Relaxed structures: amorphous Sn63In26Hf11 oxide

A learned potential made each cell by melting and quenching, and DFT then relaxed it at 0 K.

A cell of the glass, with its volume free (Hf4In10O67Sn22), relaxed in r2SCAN+rVV10:
103
Lattice="10.9361 0 0 0 10.9361 0 0 0 10.9361" pbc="T T T"
Sn 1.373 0.825 0.094
O 5.283 4.459 0.1
Sn 6.752 3.023 0.27
O 0.864 4.7 0.282
O 7.383 7.316 0.303
O 2.417 8.042 0.619
In 9.891 3.6 0.869
O 0.458 10.26 1.131
In 5.87 6.06 1.247
O 4.491 10.271 1.253
O 7.166 10.879 1.296
O 8.321 2.219 1.44
Hf 9.053 6.989 1.437
Sn 9.3 0.153 1.541
O 10.88 1.734 1.46
O 0.219 7.292 1.465
O 2.512 1.182 1.74
Sn 4.481 1.353 1.858
O 4.978 7.826 1.95
O 9.052 9.03 1.887
O 5.866 2.81 2.144
Sn 1.302 8.824 2.203
In 1.052 5.505 2.315
Sn 6.089 9.565 2.299
O 9.916 5.052 2.391
O 3.165 5.627 2.353
O 7.529 5.907 2.457
In 1.097 1.733 3.286
O 1.508 3.744 3.32
O 5.527 0.346 3.404
In 7.258 1.773 3.402
O 3.002 9.28 3.435
O 8.834 0.295 3.501
Sn 3.734 7.245 3.476
O 9.515 7.219 3.705
O 3.82 2.205 3.795
O 1.653 7.231 3.781
O 6.96 8.83 3.846
O 0.115 9.508 3.836
Sn 3.375 4.128 3.94
O 5.008 5.298 3.905
Sn 8.925 9.133 3.974
Sn 8.67 5.441 4.096
O 8.144 3.44 4.267
In 3.84 0.063 4.745
O 1.911 0.632 4.896
O 10.803 1.987 4.979
O 4.794 7.491 5.13
Sn 1.122 8.597 5.287
O 10.142 4.665 5.453
O 2.586 5.175 5.517
O 7.585 6.085 5.623
Sn 5.707 5.66 5.763
Sn 9.206 2.853 5.855
O 8.676 9.434 5.941
O 7.42 1.454 6.015
O 5.188 10.129 5.987
O 5.641 3.713 6.104
O 2.716 9.034 6.326
O 0.275 7.205 6.412
Sn 0.833 5.204 6.473
Hf 0.97 1.27 6.599
Sn 7.045 10.434 6.749
O 0.429 10.053 6.778
Sn 4.501 8.36 6.926
O 9.962 1.579 7.212
O 1.324 3.241 7.315
O 4.636 6.304 7.39
O 2.746 0.618 7.511
Hf 6.516 2.708 7.53
O 8.32 3.767 7.531
O 6.384 8.571 7.576
In 9.828 8.739 7.666
O 5.826 0.77 8.092
Sn 1.893 9.839 8.347
O 8.364 10.461 8.313
O 10.872 5.24 8.366
O 8.618 7.278 8.42
O 4.874 3.307 8.628
O 3.567 8.717 8.697
O 6.721 5.598 8.818
Sn 8.82 5.289 8.989
O 0.594 8.457 9.025
O 0.541 0.45 9.137
Sn 9.527 1.213 9.075
In 3.963 1.42 9.06
Sn 4.598 5.241 9.194
O 2.55 5.396 9.204
Sn 6.805 7.602 9.327
Sn 1.222 3.839 9.354
O 7.598 2.065 9.475
O 10.401 2.87 9.831
In 6.926 0.104 10.081
O 2.363 2.376 10.114
O 5.976 9.28 10.139
O 2.866 10.602 10.132
O 4.886 6.986 10.223
In 0.911 6.816 10.305
O 9.779 6.33 10.55
O 9.132 10.933 10.558
Hf 4.033 8.886 10.738
O 5.269 1.543 10.838
O 8.183 4.387 10.765

A cell of the glass, with its volume free (Hf4In8O64Sn22), relaxed in r2SCAN+rVV10:
98
Lattice="10.9117 0 0 0 10.9117 0 0 0 10.9117" pbc="T T T"
O 0.151 4.854 0.044
O 2.678 10.006 0.394
O 8.56 0.326 0.502
In 7.175 3.704 0.503
O 5.805 5.233 0.529
Sn 4.582 1.162 0.742
O 9.295 3.001 0.802
In 6.929 7.012 0.768
O 0.446 0.247 0.965
O 10.681 8.562 1.213
Sn 4.143 4.769 1.616
O 5.337 8.231 1.551
Sn 9.899 1.313 1.716
O 8.106 8.77 1.688
O 4.507 2.828 1.884
Sn 10.274 4.555 1.919
Sn 1.402 9.571 1.985
O 8.577 5.994 2.075
O 3.066 6.419 2.12
O 0.436 2.74 2.299
O 5.011 0.25 2.468
O 7.155 3.246 2.567
O 0.317 6.198 2.619
Hf 9.664 7.775 2.928
In 6.792 9.818 2.916
O 3.028 8.964 2.988
O 1.951 0.304 3.166
O 2.597 4.11 3.2
O 5.424 5.664 3.17
Sn 4.457 7.486 3.252
O 9.624 0.568 3.49
O 0.306 8.961 3.63
Sn 1.921 2.285 3.685
In 5.638 2.323 3.721
O 9.538 4.089 3.733
In 7.519 4.973 3.732
Sn 1.893 5.874 3.76
O 6.895 0.62 4.175
O 8.344 8.726 4.175
O 5.322 9.005 4.206
Hf 3.776 10.524 4.163
O 3.722 1.726 4.371
In 9.486 2.262 4.734
O 9.757 6.629 4.764
O 3.194 6.934 4.812
In 0.396 10.526 5.027
O 0.61 1.797 5.145
O 6.577 3.435 5.358
O 7.227 6.241 5.375
O 1.325 5.212 5.608
O 2.409 10.328 5.71
Sn 8.606 7.873 5.99
O 4.878 10.849 5.954
Sn 6.843 0.11 6.094
O 9.132 3.749 6.233
O 4.037 4.59 6.206
Sn 10.379 5.266 6.209
O 8.519 1.219 6.275
Sn 5.896 5.17 6.443
O 10.245 9.396 6.463
O 7.133 9.167 6.624
Sn 3.039 6.182 6.803
O 5 6.873 7.224
O 10.11 7.014 7.223
Sn 7.669 2.771 7.325
O 2.037 7.764 7.284
Sn 3.483 10.876 7.384
O 3.399 1.869 7.741
O 6.455 1.11 7.866
O 7.778 7.069 7.869
O 6.687 4.299 8.027
Hf 0.504 8.67 8.006
Sn 6.17 8.267 8.183
O 10.4 4.688 8.25
O 2.293 5.11 8.433
O 1.844 10.307 8.401
O 4.543 9.5 8.506
O 8.597 2.108 9.052
In 2.762 3.161 9.137
Hf 9.246 6.294 9.06
O 7.77 9.687 9.324
O 0.721 2.198 9.516
O 0.205 7.189 9.467
O 10.663 9.929 9.581
Sn 7.175 0.608 9.746
Sn 10.04 3.373 9.734
O 5.781 7.643 9.995
Sn 1.369 0.325 10.097
O 8.468 4.715 10.075
Sn 1.725 6.005 10.171
O 2.861 7.54 10.36
O 3.001 1.552 10.547
O 8.645 7.425 10.538
Sn 4.296 8.842 10.649
O 6.16 2.083 10.663
O 5.499 10.538 10.741
Sn 9.217 9.325 10.849
O 2.944 4.502 10.901

A cell of the glass, with its volume free (Hf3In10O65Sn22), relaxed in r2SCAN+rVV10:
100
Lattice="10.9215 0 0 0 10.9215 0 0 0 10.9215" pbc="T T T"
Sn 8.803 8.235 0.121
O 6.701 0.23 0.183
O 7.657 2.828 0.168
Sn 8.855 4.447 0.2
O 6.835 8.028 0.341
O 2.148 0.719 0.385
Sn 3.258 2.553 0.503
O 1.347 3.154 0.618
Sn 3.307 7.354 0.891
O 10.268 1.605 1.017
O 8.994 9.937 1.208
In 8.265 1.092 1.313
In 5.759 4.592 1.282
O 3.9 9.236 1.437
In 5.96 9.676 1.407
O 10.352 4.57 1.507
O 4.358 1.195 1.649
O 9.961 7.534 1.631
O 7.727 5.254 1.724
O 1.013 9.871 1.675
O 3.879 3.851 1.922
O 4.917 6.496 1.873
O 1.944 6.916 2.169
Hf 2.807 10.85 2.374
Hf 0.258 2.826 2.469
Sn 10.267 9.353 2.64
Sn 0.221 6.159 2.688
O 6.954 0.173 2.758
O 6.474 3.228 2.781
O 2.155 1.856 2.965
O 9.032 2.646 3.018
Sn 5.549 1.517 3.261
O 1.288 4.411 3.252
O 6.674 8.544 3.263
Sn 8.005 4.417 3.589
Sn 5.553 6.884 3.711
O 4.459 10.752 3.701
Sn 3.081 3.622 3.928
O 9.749 5.426 3.991
O 10.732 8.035 3.989
O 9.236 10.565 3.968
O 0.026 1.708 4.265
O 1.985 10.26 4.302
O 6.916 5.797 4.505
O 4.103 5.252 4.564
O 4.077 7.827 4.598
Sn 7.358 9.925 4.595
O 4.698 2.526 4.719
Sn 9.048 1.645 4.852
O 7.074 1.055 5.096
O 1.365 6.535 5.18
Sn 1.554 1.095 5.424
O 8.215 3.475 5.462
In 3.945 9.779 5.458
O 2.152 2.971 5.579
In 0.896 8.721 5.63
Sn 3.192 6.467 5.848
In 10.416 5.863 5.873
O 5.917 9.414 5.959
In 6.011 2.412 6.411
O 8.38 9.755 6.388
O 3.202 0.533 6.489
O 0.512 10.599 6.471
O 9.584 1.709 6.815
O 2.828 8.328 6.776
O 10.514 7.73 6.928
O 0.104 4.132 6.97
O 8.88 5.585 7.412
Sn 9.081 3.572 7.51
O 4.381 3.087 7.555
O 2.958 5.492 7.57
In 9.798 10.721 7.712
O 5.591 0.668 7.829
O 5.564 6.183 7.8
Sn 6.84 9.793 7.761
O 7.211 3.043 8.053
Sn 3.582 1.242 8.325
Sn 1.489 4.42 8.453
Sn 9.85 6.956 8.622
O 1.687 2.355 8.686
Sn 4.61 4.705 8.722
O 7.947 8.078 8.744
O 8.063 0.063 8.81
In 3.42 8.437 8.77
O 5.448 8.882 8.836
O 2.719 10.43 9.072
O 0.513 5.907 9.255
O 10.861 0.26 9.474
O 9.892 3.413 9.519
Sn 6.298 7.064 9.487
In 6.682 1.589 9.552
O 10.353 8.631 9.811
O 3.066 4.292 9.934
O 4.531 2.001 9.971
O 4.276 6.931 10.095
Sn 0.323 2.033 10.226
O 6.088 5.002 10.172
O 8.735 6.235 10.238
O 2.079 8.189 10.393
Hf 1.208 9.963 10.491

A cell of the glass, with its volume free (Hf4In8O64Sn22), relaxed in r2SCAN+rVV10:
98
Lattice="10.6843 0 0 0 10.6843 0 0 0 10.6843" pbc="T T T"
O 10.41 3.005 0.131
Sn 5.79 4.818 0.08
O 5.279 2.76 0.2
O 3.431 4.868 0.195
O 1.918 9.986 0.206
O 10.223 0.243 0.826
O 4.868 0.307 0.919
O 1.938 1.821 0.946
O 1.862 7.532 0.925
Hf 9.709 4.904 0.954
O 7.183 9.097 1.072
O 8.248 6.399 1.347
Sn 0.361 8.987 1.368
Sn 5.352 8.494 1.584
Sn 2.973 0.253 1.769
O 1.196 4.45 1.76
Sn 2.634 5.917 1.841
Hf 0.036 2.008 1.903
O 4.581 6.649 1.925
Sn 5.578 2.267 2.133
O 6.115 4.36 2.103
O 7.491 1.828 2.173
O 9.413 3.541 2.349
In 8.23 10.542 2.331
O 9.461 8.829 2.648
O 3.952 9.354 2.754
O 1.467 9.895 2.923
O 3.888 1.627 2.959
O 10.101 6.119 3.024
O 3.679 4.71 3.209
Sn 8.426 7.192 3.228
O 9.765 0.898 3.315
O 6.396 7.714 3.281
O 1.884 6.901 3.506
O 1.306 1.999 3.556
Hf 8.003 3.479 3.714
Sn 5.386 5.707 3.658
O 6.835 10.313 3.914
O 6.011 2.699 4.159
In 2.914 3.093 4.163
O 7.35 5.392 4.167
Sn 2.724 8.612 4.251
Sn 0.515 0.482 4.672
Sn 0.431 5.815 4.732
O 9.764 4.22 4.832
O 4.446 7.531 4.921
O 8.34 2.097 5.146
O 8.114 7.785 5.125
Hf 6.307 8.76 5.222
Sn 6.578 1.091 5.353
O 1.98 4.745 5.427
O 10.361 9.597 5.435
O 2.383 10.341 5.355
O 4.948 5.054 5.743
O 4.986 10.411 5.668
O 2.006 7.607 5.919
O 3.47 2.315 6.052
O 0.495 1.866 6.188
O 10.203 6.614 6.38
Sn 9.536 3.067 6.468
Sn 3.468 6.303 6.48
O 7.455 10.262 6.474
In 7.997 6.324 6.655
Sn 3.608 0.317 7.003
O 6.289 2.171 7.014
O 6.292 7.574 6.958
In 1.827 3.236 7.146
O 8.063 4.323 7.11
In 0.657 8.984 7.063
Sn 4.883 3.529 7.243
O 0.084 4.226 7.64
O 3.255 4.685 7.773
O 9.104 1.873 8.046
O 3.83 7.425 8.131
O 2.128 10.198 8.135
Sn 8.247 10.681 8.224
O 4.07 1.865 8.402
Sn 10.572 6.045 8.391
O 4.968 10.14 8.396
O 1.137 7.531 8.455
O 10.096 10.055 8.53
O 8.71 6.596 8.73
O 5.887 4.304 8.798
Sn 5.569 8.189 8.751
In 7.737 3.193 8.93
O 1.648 2.393 9.033
O 7.411 9.016 9.089
In 0.697 0.638 9.611
O 7.194 1.129 9.573
In 2.557 8.28 9.724
Sn 5.234 0.986 9.751
O 0.471 5.34 10.164
O 6.273 6.763 10.175
Sn 8.153 7.697 10.437
O 4.479 8.604 10.475
Sn 1.741 3.674 10.556
O 7.938 4.35 10.613
O 10.068 8.035 10.638

A cell of the glass, with its volume free (Hf4In10O67Sn22), relaxed in r2SCAN+rVV10:
103
Lattice="11.0084 0 0 0 11.0084 0 0 0 11.0084" pbc="T T T"
Sn 7.669 0.028 0.045
O 10.271 8.279 0.074
Sn 10.905 1.392 0.286
In 1.997 7.496 0.304
In 1.552 4.493 0.429
In 5.731 2.587 0.521
O 4.069 1.139 0.607
O 5.995 9.849 0.645
O 1.556 2.392 0.718
O 5.424 6.162 0.857
O 10.55 4.314 1.039
O 0.551 10.613 0.98
O 2.941 9.182 1.113
O 9.391 2.087 1.323
O 7.357 3.96 1.298
O 7.566 7.91 1.52
O 4.224 3.631 1.583
Sn 7.365 5.974 1.555
O 6.764 1.072 1.654
O 8.642 10.237 1.705
O 2.31 6.032 1.798
Sn 9.496 8.274 1.987
Hf 2.932 2.149 2.138
O 9.309 6.182 2.511
O 0.514 8.211 2.523
In 4.238 5.498 2.559
In 6.728 9.789 2.636
Sn 1.684 9.919 2.589
O 2.895 0.386 2.932
O 1.386 3.653 2.95
In 8.189 1.773 2.977
Sn 10.466 4.552 2.978
O 6.263 5.61 3.304
O 8.614 8.712 3.852
O 2.903 8.784 3.911
O 5.671 0.09 4.143
O 3.47 2.744 4.116
O 6.675 2.668 4.146
O 9.202 3.461 4.145
O 5.847 8.493 4.079
In 1.52 7.244 4.272
O 0.68 10.523 4.253
O 9.006 0.696 4.539
O 3.191 5.835 4.505
O 0.406 5.3 4.671
Sn 1.933 3.823 4.916
Sn 6.997 4.535 4.869
Sn 4.374 9.724 4.918
O 8.327 6.112 5.048
Sn 5.053 1.895 5.075
O 0.768 2.141 5.122
In 9.958 9.759 5.12
Hf 7.323 7.899 5.306
O 10.929 7.885 5.417
O 3.579 0.468 5.611
O 5.105 4.094 5.554
Sn 9.747 2.028 5.816
Sn 1.568 0.371 5.905
In 10.107 6.124 6.177
O 6.103 6.494 6.204
Sn 4.213 5.685 6.389
O 8.185 9.361 6.399
O 10.567 0.266 6.742
O 2.505 4.514 6.744
O 4.781 8.959 6.684
O 7.521 3.985 6.752
O 1.915 9.655 6.8
O 5.499 1.712 7.043
O 10.452 3.386 7.091
O 2.121 1.781 7.337
O 8.369 1.373 7.384
O 2.996 6.992 7.468
O 8.759 6.658 7.714
Sn 7.08 5.645 7.962
O 0.113 6.081 7.956
Sn 8.677 10.448 8.027
Sn 3.277 9.014 8.06
Sn 6.948 2.489 8.3
O 5.038 5.299 8.276
In 3.848 1.717 8.416
Sn 0.59 2.442 8.43
Sn 1.917 5.612 8.543
O 9.953 8.958 8.597
O 3.723 10.788 9.081
O 7.662 4.158 9.222
O 7.097 10.479 9.195
O 1.855 3.746 9.333
O 6.801 7.048 9.357
O 5.23 2.743 9.468
Hf 9.882 6.935 9.486
O 1.696 8.681 9.533
O 0.915 0.724 9.551
O 4.276 8.441 9.794
O 10.3 2.799 9.882
Sn 5.015 6.593 9.958
Sn 0.162 9.835 9.987
O 9.545 0.087 10.157
O 3.133 5.939 10.188
O 7.565 1.969 10.297
O 0.662 6.144 10.304
O 8.794 5.825 10.751
Hf 8.824 3.739 10.882
Sn 4.204 10.235 10.951

A cell of the glass, with its volume free (Hf4In8O64Sn22), relaxed in r2SCAN+rVV10:
98
Lattice="10.8223 0 0 0 10.8223 0 0 0 10.8223" pbc="T T T"
In 2.434 0.852 0.104
Sn 0.645 5.098 0.156
O 7.848 1.331 0.451
O 8.692 9.34 0.518
O 5.91 10.001 0.476
O 0.036 7.003 0.575
Sn 4.258 5.795 0.679
Sn 6.266 2.934 0.776
O 9.564 4.595 0.861
Sn 1.272 8.64 0.954
O 5.032 7.592 1.325
O 3.175 9.608 1.314
O 10.192 1.666 1.704
O 8.11 7.011 1.663
Sn 7.019 8.763 1.656
Sn 9.615 10.615 1.706
O 2.514 1.828 1.895
O 1.307 4.47 1.917
O 7.019 4.408 2.143
O 2.355 7.294 2.217
O 0.181 9.431 2.412
O 5.349 2.464 2.482
O 4.039 5.097 2.526
Sn 8.853 5.279 2.585
O 7.936 10.382 2.799
Hf 0.862 2.663 2.858
Sn 3.924 8.45 2.864
O 10.566 6.388 3.224
O 5.813 8.924 3.282
Sn 1.72 5.739 3.386
O 9.788 3.656 3.529
In 3.783 1.46 3.622
Sn 5.614 4.208 3.668
O 1.633 1.252 4.139
O 1.642 3.924 4.275
O 8.108 8.285 4.389
O 8.305 5.744 4.532
O 3.323 9.167 4.542
O 5.529 5.972 4.598
Hf 6.949 10.103 4.635
O 5.292 0.509 4.728
O 4.348 3.169 4.918
Sn 9.851 7.357 4.865
O 7.127 3.397 4.974
O 2.567 6.303 5.105
O 0.465 8.634 5.08
Sn 9.131 3.92 5.429
Hf 6.876 6.95 5.55
O 7.792 0.56 5.833
O 10.556 5.602 5.902
Sn 2.215 8.19 5.902
In 0.949 0.862 6.006
In 2.817 4.199 5.951
O 9.931 2.194 6.117
In 6.074 2.074 6.208
O 6.366 8.858 6.229
O 8.779 7.479 6.748
O 1.79 2.586 6.843
O 2.121 10.088 6.882
O 8.737 4.454 7.313
O 10.525 10.634 7.298
O 4.47 1.471 7.403
O 3.64 7.962 7.369
Sn 8.915 0.952 7.472
O 1.152 7.38 7.521
In 4.083 10.241 7.474
O 6.569 6.496 7.557
O 5.793 3.82 7.714
Sn 10.139 6.303 7.795
O 3.295 4.716 7.913
Sn 7.254 8.415 8.122
O 7.162 1.636 8.181
In 0.876 3.026 8.573
Sn 7.257 4.832 8.581
Hf 2.737 6.55 8.645
In 0.752 9.42 8.659
O 5.637 9.613 8.741
O 8.192 10.141 8.678
Sn 4.354 2.992 8.823
O 0.686 5.197 8.87
O 9.865 1.977 8.971
O 10.001 8.061 9.01
O 8.875 5.805 9.378
O 3.368 10.447 9.53
O 2.65 2.422 9.582
Sn 6.74 0.351 9.73
O 4.453 7.007 9.759
O 7.127 7.742 10.019
O 2.109 8.171 9.964
O 7.598 3.623 10.193
O 5.291 1.709 10.263
Sn 4.361 8.928 10.393
O 5.101 4.28 10.525
O 2.543 5.553 10.549
Sn 9.007 7.407 10.629
O 0.501 3.105 10.665
O 0.667 10.384 10.687
Sn 9.346 2.688 10.792
